Relaxed structures: amorphous B48H42N10 at 2.148 g/cm³

A learned potential made each cell by melting and quenching, and DFT then relaxed it at 0 K.

A cell of the glass, at a fixed density (B68H60N14), relaxed in r2SCAN+rVV10:
142
Lattice="9.1522 0 0 0 9.1522 0 0 0 9.1522" pbc="T T T"
H 4.564 3.509 0.05
H 8.731 3.743 0.019
B 9.025 4.902 0.1
H 5.234 5.362 0.1
H 0.705 7.529 0.138
H 3.213 5.682 0.249
B 4.531 2.35 0.264
N 7.704 5.686 0.263
H 7.407 3.481 0.414
H 2.425 7.1 0.507
B 3.182 8.004 0.547
H 0.073 1.205 0.634
N 1.813 2.734 0.615
B 6.079 8.308 0.59
B 7.715 8.518 0.816
B 2.927 1.722 0.86
B 6.085 1.999 0.982
H 0.943 2.395 1.017
H 6.059 4.128 1.062
B 2.048 4.173 1.051
N 6.77 3.408 1.197
N 0.744 4.894 1.335
H 7.419 5.653 1.252
B 4.694 7.552 1.332
B 2.347 0.157 1.477
H 0.966 5.943 1.574
H 4.659 6.427 1.68
H 1.213 0.104 1.782
B 4.631 2.074 1.99
H 2.801 4.158 1.971
H 0.174 7.763 2.048
H 7.946 8.413 1.962
H 4.463 3.327 2.312
H 0.616 2.214 2.424
H 6.947 6.115 2.414
B 3.664 8.556 2.399
B 5.546 8.632 2.367
B 6.071 1.128 2.501
B 3.15 1.161 2.504
B 7.492 3.604 2.525
N 0.729 7.064 2.513
H 8.256 0.774 2.569
B 0.02 4.54 2.656
H 2.725 5.736 2.772
H 1.598 7.467 2.824
B 7.661 1.689 3.028
B 8.945 2.834 2.973
B 4.605 0.741 3.147
H 5.141 6.138 3.068
B 7.597 5.473 3.177
H 3.212 7.864 3.241
H 6.04 7.943 3.193
H 2.387 1.629 3.27
B 4.874 3.631 3.49
B 0.042 6.16 3.45
N 2.582 5.484 3.747
H 0.004 8.643 3.687
H 1.46 0.2 3.844
B 6.493 4.068 3.778
B 5.263 5.275 3.828
H 7.587 7.807 4.042
B 1.142 5.063 4.051
B 6.545 1.453 4.229
B 3.732 4.657 4.248
H 4.623 0.359 4.345
H 2.773 6.365 4.298
H 1.714 2.728 4.392
B 0.709 3.349 4.392
B 7.876 6.713 4.393
N 0.679 8.965 4.374
B 8.418 2.142 4.534
H 4.549 7.629 4.518
H 6.521 0.35 4.615
H 3.229 2.107 4.767
B 5.763 2.854 4.778
B 4.028 3.067 4.835
B 6.756 5.441 4.797
H 2.31 7.685 5.047
B 0.078 0.901 5.199
B 4.027 1.076 5.205
B 0.325 6.321 5.183
H 8.053 0.076 5.328
H 7.702 2.84 5.306
N 4.172 7.067 5.264
B 1.175 7.784 5.321
H 3.036 0.44 5.354
B 4.826 5.807 5.397
B 0.953 4.472 5.632
H 5.91 8.2 5.614
B 3.587 4.324 5.932
H 0.869 1.204 6.011
B 5.425 1.618 6.003
B 8.662 3.521 6.034
B 7.962 6.416 6.101
H 4.036 7.627 6.088
B 5.081 3.298 6.281
B 7.436 4.756 6.261
B 7.824 0.046 6.501
N 2.187 4.363 6.529
B 9.01 5.262 6.61
H 3.328 2.475 6.696
B 6.343 8.43 6.666
H 2.233 1.349 6.846
B 6.178 5.75 6.811
N 1.19 8.364 6.776
H 1.955 9.018 6.792
B 4.782 4.942 6.882
H 2.113 3.435 6.992
H 3.445 8.546 7.029
B 6.463 0.898 7.11
H 4.927 2.377 7.076
B 6.253 4.111 7.198
H 0.671 2.294 7.308
N 8.846 2.582 7.263
H 1.597 7.617 7.341
B 7.863 7.617 7.259
N 2.755 2.019 7.386
H 2.487 6.395 7.403
B 9.083 8.881 7.5
B 8.065 1.293 7.628
H 4.063 5.768 7.646
B 2.024 5.333 7.723
B 6.239 7.207 7.791
N 0.529 5.447 7.98
H 8.736 3.203 8.074
B 3.815 8.845 8.096
B 5.52 9.017 8.145
H 6.453 3.542 8.198
H 0.411 6.442 8.19
B 5.128 6.029 8.274
B 3.66 1.397 8.406
H 1.526 0.376 8.528
H 1.728 2.683 8.744
H 3.508 4.223 8.796
B 4.767 7.636 8.808
H 7.009 5.144 8.898
B 8.864 8.008 8.88
B 2.556 0.284 9.028
B 6.792 0.864 9.045
N 2.74 4.867 9.013
B 7.443 7.122 8.996
B 8.586 0.549 9.066

A cell of the glass, at a fixed density (B69H60N15), relaxed in r2SCAN+rVV10:
144
Lattice="9.2279 0 0 0 9.2279 0 0 0 9.2279" pbc="T T T"
H 2.898 5.719 0.01
H 6.565 1.202 0.335
H 2.345 3.181 0.304
H 5.757 3.919 0.439
B 9.093 0.227 0.549
H 0.791 2.409 0.583
B 3.465 2.94 0.649
H 3.121 1.71 0.679
B 7.226 5.345 0.742
H 5.025 9.085 0.749
B 1.539 0.246 0.847
H 4.145 5.158 0.809
N 6.296 6.593 0.759
B 0.701 7.967 0.8
N 3.182 5.442 0.941
N 0.928 4.5 0.961
H 3.693 8.364 1.017
N 6.526 4.121 1.103
H 5.395 6.282 1.114
H 0.8 5.493 1.165
N 6.808 1.425 1.286
H 8.242 5.638 1.262
B 0.657 1.613 1.394
H 6.722 2.455 1.377
B 2.407 4.242 1.378
H 0.277 3.981 1.548
H 3.21 6.806 1.48
B 6.828 7.676 1.59
B 8.384 8.283 1.606
B 8.092 0.936 1.701
H 4.583 1.056 1.75
N 3.348 7.845 1.82
B 3.616 1.695 1.889
H 6.118 4.241 2.015
B 1.981 8.415 2.1
H 5.859 0.029 2.152
B 3.68 3.375 2.243
B 2.126 0.95 2.339
H 8.277 3.203 2.298
B 0.522 7.544 2.443
H 4.629 4.021 2.494
H 0.644 6.393 2.533
B 8.792 2.192 2.6
N 5.915 8.315 2.615
H 6.035 5.885 2.77
H 5.325 1.617 2.897
B 4.442 7.715 2.885
B 1.236 2.289 2.967
H 8.795 5.246 3.005
B 2.175 3.693 3.074
H 4.417 6.549 3.149
B 3.088 2.339 3.406
H 7.136 3.527 3.364
B 8.58 8.346 3.423
B 8.084 0.864 3.498
H 1.27 5.556 3.52
H 6.093 2.828 3.56
N 5.584 1.972 3.814
B 6.476 5.858 3.834
B 1.186 8.395 3.766
H 3.973 0.243 3.942
B 8.12 5.515 3.916
B 6.805 8.725 3.864
H 3.945 4.487 3.999
B 1.571 0.91 4.076
B 0.131 1.912 4.148
N 1.829 4.889 4.064
N 4.017 8.464 4.097
B 7.029 4.293 4.219
H 2.622 5.477 4.34
H 3.06 8.2 4.326
B 7.7 7.083 4.448
B 0.104 0.264 4.488
B 6.669 1.151 4.455
B 4.322 2.467 4.545
H 1.665 7.632 4.541
N 4.372 4.092 4.825
H 2.309 0.958 4.983
B 5.677 4.839 5.036
B 8.473 4.426 5.165
H 7.207 1.779 5.303
B 0.09 3.057 5.274
B 0.976 4.627 5.344
B 5.758 6.592 5.306
B 4.834 8.122 5.326
B 8.779 6.039 5.493
B 6.25 9.095 5.457
H 8.916 9.065 5.531
H 3.755 4.289 5.617
H 2.382 2.738 5.742
H 3.325 6.225 5.799
N 4.334 1.847 5.92
B 7.042 7.628 5.904
H 2.711 8.827 6.124
B 1.443 3.197 6.236
B 4.898 0.473 6.256
B 7.938 3.313 6.326
B 6.435 3.92 6.299
B 4.16 6.869 6.339
H 1.734 6.968 6.271
H 3.414 1.921 6.358
B 0.925 6.152 6.446
H 4.941 2.468 6.476
B 6.129 5.579 6.55
H 1.367 8.55 6.533
B 3.72 8.474 6.577
B 8.886 0.61 6.675
B 7.769 4.96 6.676
B 9.178 2.262 6.766
B 7.39 9.034 6.827
H 5.648 3.568 7.116
B 8.567 6.342 7.199
N 0.824 9.028 7.244
B 1.677 4.635 7.302
H 2.834 4.842 7.446
B 6.009 0.636 7.649
B 5.032 6.114 7.643
B 7.551 7.511 7.599
H 1.49 0.38 7.75
B 4.327 0.195 7.817
H 6.347 1.755 7.83
B 1.121 2.96 7.836
H 0.522 8.277 7.878
H 3.976 3.415 7.954
B 4.259 7.613 8.03
B 8.609 3.252 8.096
B 0.67 5.948 8.142
H 3.55 1.006 8.17
H 4.52 5.25 8.241
H 1.856 2.159 8.279
B 8.385 5.033 8.271
B 6.896 8.632 8.397
H 5.019 2.36 8.644
B 6.009 7.177 8.565
B 0.596 4.315 8.74
H 7.226 5.152 8.683
H 2.06 7.317 8.68
H 8.649 0.633 8.767
N 4.441 3.172 8.817
H 3.43 7.325 8.791
H 7.891 2.718 8.858
B 5.369 8.784 8.92
N 1.166 6.99 9.04
H 2.324 0.333 9.206

A cell of the glass, at a fixed density (B68H60N14), relaxed in r2SCAN+rVV10:
142
Lattice="9.1522 0 0 0 9.1522 0 0 0 9.1522" pbc="T T T"
H 7.343 3.645 0.087
H 8.83 4.121 0.087
B 1.487 1.568 0.179
H 0.092 8.61 0.198
B 9.085 0.904 0.364
H 8.132 1.869 0.384
B 1.544 3.262 0.373
H 4.445 8.34 0.439
B 4.106 0.314 0.474
B 5.259 1.562 0.546
H 4.652 6.493 0.513
B 3.036 3.919 0.822
H 7.588 5.305 0.838
N 6.733 7.269 0.843
H 6.354 1.421 0.936
N 0.341 4.039 0.861
B 4.588 3.084 0.973
H 0.707 4.971 1.04
B 7.953 6.406 0.961
B 2.605 0.731 1.106
N 2.272 6.975 1.207
H 6.855 8.209 1.217
H 3.181 6.516 1.323
H 8.847 0.576 1.486
B 2.439 2.391 1.527
H 2.943 4.84 1.514
B 5.362 6.552 1.466
H 2.483 7.94 1.473
B 4.039 1.501 1.724
H 5.323 3.689 1.668
H 1.963 0.062 1.84
H 5.636 5.439 1.794
H 8.243 2.504 1.892
B 8.688 3.57 2.083
N 8.902 6.761 2.069
H 6.819 4.497 2.229
H 8.748 7.747 2.312
H 7.188 1.133 2.383
B 1.313 6.514 2.368
H 4.676 8.273 2.448
H 1.364 5.309 2.468
N 4.687 7.271 2.601
N 7.701 4.493 2.752
N 1.971 2.552 2.919
H 0.428 3.856 2.89
H 4.09 4.664 2.97
H 6.622 8.082 3.009
B 7.977 5.988 3.073
H 6.902 6.448 3.063
H 0.378 8.643 3.155
H 2.895 0.385 3.349
B 3.925 1.009 3.315
H 2.212 1.634 3.278
H 5.518 2.516 3.259
H 2.619 3.327 3.33
H 3.01 7.223 3.276
B 7.506 0.924 3.497
B 0.66 2.802 3.542
H 2.739 5.381 3.532
H 5.149 7.122 3.491
N 2.009 7.165 3.529
N 3.398 4.621 3.713
H 3.667 2.189 3.902
B 7.093 8.566 3.943
H 5.516 5.406 4.042
H 9.053 5.801 3.963
B 8.812 8.989 4.024
B 7.345 3.956 4.114
B 8.922 1.524 4.156
B 6.018 2.909 4.234
N 4.603 0.467 4.526
B 7.6 2.408 4.49
H 3.893 4.958 4.528
H 1.468 1.24 4.731
B 5.925 4.546 4.72
H 1.035 4.7 4.655
H 4.234 8.683 4.691
B 6.071 0.469 4.821
N 0.822 3.714 4.816
B 8.242 6.105 4.799
B 1.76 7.374 4.924
B 3.624 1.568 5.016
B 8.029 7.71 5.143
H 5.633 7.207 5.273
N 2.262 1.083 5.401
B 6.429 8.062 5.409
H 1.532 3.404 5.472
B 8.625 3.56 5.513
B 0.447 8.319 5.484
H 3.298 3.517 5.574
B 7.405 4.955 5.622
B 0.383 6.619 5.627
B 6.491 1.97 5.7
B 5.295 3.23 5.744
H 4.074 7.407 5.674
B 8.336 1.855 5.807
H 2.631 5.085 5.769
B 1.956 8.845 5.881
N 3.869 2.76 5.966
B 2.987 7.486 6.119
H 8.25 0.763 6.177
H 1.952 1.648 6.204
B 5.702 4.778 6.345
B 2.103 6.001 6.283
B 6.194 0.28 6.529
H 4.095 9.112 6.476
H 4.845 5.549 6.584
B 8.553 4.419 6.986
B 0.442 5.7 6.981
B 7.251 7.975 6.959
N 4.833 0.122 7.145
B 8.897 7.516 7.064
B 0.789 8.993 7.065
B 8.921 2.724 7.185
B 6.089 3.282 7.238
B 6.976 4.826 7.415
H 6.478 7.182 7.41
H 6.619 1.226 7.45
B 3.509 2.672 7.509
H 4.858 8.374 7.637
B 3.031 6.811 7.65
B 2.3 8.451 7.68
B 0.528 1.319 7.769
B 1.73 2.525 7.945
B 7.185 0.267 7.96
B 1.837 5.566 7.968
H 4.15 6.619 7.962
B 7.536 3.342 8.107
B 4.404 1.15 8.167
B 8.109 1.631 8.306
B 2.444 4.055 8.328
H 6.712 5.581 8.27
B 5.054 2.67 8.373
B 0.387 6.471 8.449
B 0.682 8.085 8.406
B 2.783 0.649 8.544
H 4.679 5.014 8.547
B 4.114 4.006 8.687
B 1.904 6.963 8.928
H 6.501 9.146 8.859
H 8.547 6.037 8.966
H 6.536 7.397 9

A cell of the glass, at a fixed density (B68H60N14), relaxed in r2SCAN+rVV10:
142
Lattice="9.1522 0 0 0 9.1522 0 0 0 9.1522" pbc="T T T"
H 2.755 1.114 0.367
B 1.588 1.233 0.355
B 8.114 0.178 0.528
B 5.519 1.68 0.478
B 0.854 2.811 0.521
H 2.481 6.49 0.611
H 8.426 6.746 0.554
H 2.617 3.909 0.68
N 1.615 4.089 0.661
B 7.359 1.722 0.82
B 6.333 4.72 0.766
H 6.727 5.803 0.8
B 4.598 4.321 0.938
B 7.683 7.56 1.013
H 3.777 5.113 1.133
H 5.119 7.019 1.221
H 2.532 8.767 1.244
B 0.499 0.147 1.284
B 5.962 7.821 1.263
H 1.017 6.976 1.437
B 8.626 2.653 1.536
B 7.141 3.415 1.478
N 1.861 6.415 1.523
B 4.428 2.64 1.648
H 4.063 8.553 1.616
B 0.847 1.705 1.816
B 1.43 5.003 1.901
H 0.851 8.358 1.86
H 8.427 5.478 2.012
N 3.137 8.568 2.027
B 8.421 0.992 2.083
B 6.003 2.264 2.099
H 5.652 0.07 2.232
B 5.68 3.918 2.164
H 3.912 6.492 2.269
B 2.906 7.061 2.486
B 7.095 7.295 2.538
N 0.016 5.032 2.564
N 3.277 2.149 2.696
H 2.102 4.521 2.749
H 6.927 6.143 2.789
B 1.785 2.378 2.894
B 8.78 3.638 3.022
H 3.86 4.809 3.005
B 5.711 8.327 3.032
B 3.109 0.529 3.089
H 5.846 4.534 3.143
H 1.036 9.124 3.323
H 0.082 5.615 3.41
H 4.731 7.82 3.354
H 3.713 2.521 3.547
B 6.393 1.906 3.643
B 7.84 0.999 3.665
H 4.001 0.368 3.808
N 1.82 0.224 3.926
N 3.701 4.67 3.989
H 1.662 6.315 4.006
N 2.517 6.877 3.962
B 6.936 7.907 4.006
B 7.899 2.703 4.183
B 0.838 2.923 4.191
B 6.305 0.343 4.275
H 4.546 4.216 4.311
H 8.839 7.108 4.278
H 4.616 6.67 4.358
H 8.037 4.961 4.603
B 3.68 6.024 4.603
B 1.307 1.334 4.808
B 2.255 8.14 4.755
H 5.945 4.1 4.934
B 8.776 1.459 5.049
H 4.278 1.693 4.992
B 6.416 3.033 4.999
H 6.138 5.831 4.976
B 5.433 1.623 5.054
H 3.147 2.994 5.139
B 7.786 0.063 5.159
B 7.946 7.584 5.181
H 3.192 8.526 5.328
B 2.069 2.7 5.416
H 1.956 4.814 5.35
B 0.166 6.739 5.375
B 1.053 4.078 5.488
B 8.789 5.169 5.497
B 6.493 6.842 5.458
N 1.164 7.798 5.743
H 4.441 8.173 5.793
H 0.577 8.63 5.76
B 7.865 2.704 5.933
B 6.284 0.427 6.075
H 4.071 4.752 6.126
N 3.86 5.747 6.187
B 5.507 7.966 6.212
H 4.8 6.144 6.288
H 3.903 0.607 6.393
B 7.954 6.454 6.371
B 1.99 1.486 6.549
B 6.281 2.104 6.511
H 6.487 4.561 6.508
H 1.527 5.611 6.49
B 7.764 1.126 6.62
H 3.993 3.38 6.597
B 8.959 3.787 6.644
H 1.347 0.53 6.68
B 7.565 4.803 6.832
B 1.351 3.066 6.965
N 3.44 1.232 7.059
B 1.69 7.623 7.131
B 4.241 2.508 7.32
N 1.741 6.124 7.347
H 2.712 8.191 7.278
H 5.164 7.697 7.435
H 8.078 6.667 7.53
H 2.09 3.698 7.602
B 3.178 5.768 7.62
B 5.948 8.698 7.632
H 8.914 7.741 7.707
H 5.198 5.147 7.783
H 3.388 0.678 7.914
H 6.996 7.913 7.889
H 3.232 4.68 8.032
H 1.03 5.802 8
B 5.764 2.654 8.107
N 0.645 8.075 8.131
B 8.296 1.208 8.209
B 0.746 1.903 8.157
B 8.447 4.356 8.17
H 3.342 2.823 8.465
H 3.646 7.659 8.456
B 6.963 3.852 8.569
B 5.363 4.325 8.574
B 0.436 0.264 8.725
N 3.626 6.683 8.689
B 8.489 2.801 8.901
H 1.485 4.575 8.935
H 8.919 5.206 8.86
H 0.725 7.452 8.928
B 5.364 0.106 9.123
B 4.411 2.946 9.05
H 4.503 6.46 9.124
B 6.797 8.364 9.088
H 4.243 8.883 9.128

A cell of the glass, at a fixed density (B69H59N14), relaxed in r2SCAN+rVV10:
142
Lattice="9.1823 0 0 0 9.1823 0 0 0 9.1823" pbc="T T T"
B 8.901 6.141 0.085
H 0.125 0.449 0.15
H 2.464 3.374 0.226
B 6.324 1.057 0.415
N 1.695 8.044 0.449
B 6.139 2.827 0.495
B 1.199 0.262 0.586
H 3.88 4.863 0.552
B 1.635 4.073 0.663
H 2.686 7.986 0.701
H 7.838 8.366 0.67
B 4.829 1.731 0.772
H 4.242 8.434 0.841
B 3.205 1.844 0.983
B 1.031 6.796 0.955
H 6.403 7.203 1.028
B 8.163 4.929 1.071
H 8.53 2.695 1.191
B 6.599 4.474 1.215
B 2.169 5.551 1.302
H 3.247 5.997 1.251
B 7.234 9.176 1.294
B 0.163 3.701 1.416
B 5.876 6.085 1.408
H 4.727 6.315 1.56
H 1.377 0.309 1.841
H 2.641 2.176 1.949
B 8.782 6.497 1.853
H 6.381 8.51 2.009
B 8.915 2.267 2.296
B 6.212 3.106 2.286
H 4.227 7.962 2.274
B 8.157 0.791 2.426
H 3.951 3.852 2.422
B 1.411 4.386 2.354
B 5.155 1.769 2.55
B 1.098 6.062 2.49
H 3.044 9.068 2.481
B 0.696 1.015 2.646
B 8.956 4.922 2.584
H 3.955 5.574 2.718
B 7.364 2.147 2.95
N 8.286 7.439 3.036
N 3.77 8.553 2.974
B 7.32 8.612 2.953
B 4.759 3.34 3.121
B 6.269 5.914 3.081
H 8.552 2.873 3.317
H 9.158 7.796 3.429
B 4.834 0.431 3.454
H 2.676 3.101 3.521
B 6.046 4.361 3.48
N 1.929 3.793 3.628
B 7.709 4.891 3.704
B 3.542 5.921 3.713
N 1.454 0.96 3.836
B 1.89 6.456 3.809
H 1.983 0.13 4.025
B 7.549 0.791 4.029
B 7.512 6.528 3.979
B 3.209 7.532 3.989
B 4.213 1.958 4.078
H 1.18 3.27 4.099
H 3.048 1.9 4.153
H 7.141 2.103 4.214
B 6.059 7.288 4.437
B 6.158 9.005 4.357
B 2.437 4.946 4.463
B 4.522 6.729 4.824
B 5.124 3.844 4.896
B 6.867 4.132 5.046
B 4.794 0.629 5.14
N 8.603 0.655 5.074
B 0.734 1.407 5.071
H 0.404 2.584 5.053
B 4.022 5.072 5.143
B 1.789 7.553 5.052
H 1.012 8.379 5.177
B 7.986 5.349 5.293
H 8.713 8.818 5.264
B 1.365 5.911 5.364
B 4.821 2.236 5.671
B 7.214 6.837 5.702
B 3.398 7.75 5.656
B 6.351 2.857 5.899
H 0.457 4.182 5.945
N 0.15 5.169 5.902
H 8.197 0.925 5.958
B 6.158 1.163 6.03
N 3.76 9.131 6.007
H 2.869 0.546 6.089
B 2.657 5.067 6.167
B 6.684 5.288 6.337
H 6.111 6.403 6.327
N 1.418 1.142 6.418
B 3.907 6.26 6.394
N 8.203 7.655 6.369
H 4 2.253 6.514
H 2.813 3.067 6.491
B 2.261 6.81 6.508
H 8.468 2.245 6.804
N 2.213 3.817 6.811
H 8.974 7.217 6.84
H 0.97 0.374 6.915
H 0.11 5.378 6.901
H 5.619 7.939 6.891
H 7.888 8.429 6.922
H 1.292 1.991 6.957
B 7.314 2.088 6.987
H 4.107 9.156 6.96
H 4.623 6.256 7.304
H 1.645 7.372 7.353
H 5.207 3.094 7.463
B 6.658 0.69 7.827
H 4.439 1.159 7.833
B 6.398 3.317 7.836
H 2.166 3.803 7.815
N 6.651 4.795 7.795
B 5.827 8.251 7.994
H 7.571 9.134 8.021
H 3.806 2.659 8.114
H 9.006 3.804 8.056
H 3.791 4.969 8.116
H 2.02 5.758 8.117
H 7.593 4.938 8.162
H 3.536 7.742 8.267
H 2.773 0.751 8.395
H 8.375 6.754 8.419
H 6.756 7.416 8.431
B 5.054 0.509 8.594
H 1.76 7.878 8.613
H 1.721 1.948 8.74
B 7.328 2.076 8.716
B 4.661 3.178 8.748
H 8.473 2.072 8.934
N 4.385 4.638 8.876
B 5.715 5.366 8.93
B 4.445 8.105 8.916
B 0.112 4.404 9.029
B 1.348 5.536 9.016
B 5.726 6.991 9.11
N 2.257 1.192 9.161

A cell of the glass, at a fixed density (B67H59N14), relaxed in r2SCAN+rVV10:
140
Lattice="9.1157 0 0 0 9.1157 0 0 0 9.1157" pbc="T T T"
B 5.181 1.141 0.021
H 8.327 5.687 0.049
B 6.797 3.65 0.064
B 5.008 4.241 0.175
H 1.302 5.337 0.257
H 6.63 8.18 0.322
H 1.232 9.022 0.422
B 2.439 5.331 0.456
B 2.636 2.408 0.618
H 0.297 4.143 0.627
H 5.056 8.036 0.56
N 7.599 8.106 0.606
B 8.671 1.707 0.713
B 4.631 6.982 0.729
B 3.381 3.885 0.75
B 3.789 0.987 1.03
H 3.23 9.091 0.984
B 5.596 5.617 1.074
H 6.685 5.961 1.145
B 0.669 0.519 1.243
B 8.144 0.11 1.342
B 0.013 3.285 1.35
B 1.2 2.098 1.409
B 7.468 2.935 1.396
B 3.123 6.606 1.404
H 1.78 8.15 1.426
H 0.269 6.697 1.507
B 5.346 0.749 1.748
H 3.336 1.804 1.802
B 4.686 4.353 1.869
H 1.05 5.376 1.939
B 6.928 1.289 1.96
B 3.106 5.014 2.023
N 2.356 7.653 2.116
H 5.306 8.728 2.069
H 7.448 5.521 2.155
B 4.46 6.062 2.221
H 7.198 7.419 2.154
N 0.52 6.153 2.344
H 2.96 8.385 2.488
B 0.145 8.982 2.683
B 1.22 1.107 2.812
B 8.337 3.736 2.792
B 0.711 2.791 2.926
H 2.411 4.771 2.929
B 8.358 5.541 2.867
B 7.669 0.014 3.007
B 6.881 2.764 2.973
B 5.268 3.412 3.101
B 1.486 7.073 3.146
B 5.396 1.666 3.207
N 7.091 7.748 3.152
H 6.081 7.841 3.227
H 0.399 7.943 3.164
H 2.243 0.839 3.303
H 3.019 2.56 3.271
H 4.604 6.583 3.261
H 1.538 3.344 3.532
H 4.315 8.186 3.547
B 7.253 1.373 3.865
B 3.982 2.484 3.908
B 8.941 0.93 3.956
B 8.424 2.591 4.03
H 5.677 4.105 4.077
H 5.69 5.896 4.054
B 7.599 6.661 4.186
B 8.513 4.841 4.253
H 3.692 4.894 4.264
N 3.856 8.727 4.263
H 1.507 4.752 4.353
B 4.46 0.961 4.491
B 4.411 4 4.515
N 1.908 7.113 4.535
H 8.969 8.091 4.677
N 6.246 6.295 4.814
B 6.041 0.696 4.886
H 7.626 4.548 4.885
N 0.707 4.999 4.938
B 2.735 8.248 4.908
H 5.759 7.175 5.029
H 6.192 8.669 5.012
H 0.113 0.607 5.057
H 8.669 2.902 5.124
N 8.632 7.279 5.207
H 1.911 0.892 5.271
H 6.954 1.42 5.288
H 6.917 3.258 5.276
B 0.867 6.465 5.426
H 1.717 2.654 5.529
H 0.725 4.324 5.713
B 4.017 2.747 5.751
N 2.291 0.18 5.912
H 2.762 4.94 5.964
B 6.057 5.46 6.043
B 4.95 4.217 6.053
B 5.022 1.309 6.173
B 6.608 3.813 6.247
H 8.229 5.685 6.319
H 4.026 6.605 6.341
H 7.3 8.763 6.343
B 8.264 8.135 6.397
B 2.464 2.75 6.46
H 1.448 9.046 6.462
B 3.21 1.165 6.8
H 8.785 2.065 6.755
B 3.283 4.272 6.79
B 5.428 2.8 6.884
B 7.425 5.176 6.945
B 4.597 5.703 6.886
N 1.119 6.281 6.929
H 1.986 5.734 7.006
N 8.953 2.987 7.146
H 0.412 5.611 7.248
H 3.068 7.819 7.229
H 4.69 8.314 7.421
N 0.109 8.424 7.363
H 7.172 1.052 7.544
H 6.51 7.393 7.485
B 4.653 0.362 7.552
B 6.037 1.344 7.616
B 1.145 3.223 7.647
B 7.733 3.669 7.568
B 6.256 6.234 7.571
B 1.07 7.412 7.935
H 8.911 0.034 7.999
H 1.426 0.996 8.039
B 2.145 1.926 7.984
N 2.588 7.701 8.115
H 1.254 4.253 8.158
H 7.193 2.778 8.38
B 3.577 4.854 8.358
B 5.252 2.664 8.5
B 3.733 1.679 8.568
B 7.485 5.106 8.571
B 4.954 5.873 8.613
H 2.799 8.562 8.626
H 8.548 1.618 8.677
B 3.324 6.575 8.845
H 0.671 7.063 9.004
H 8.124 7.662 8.991
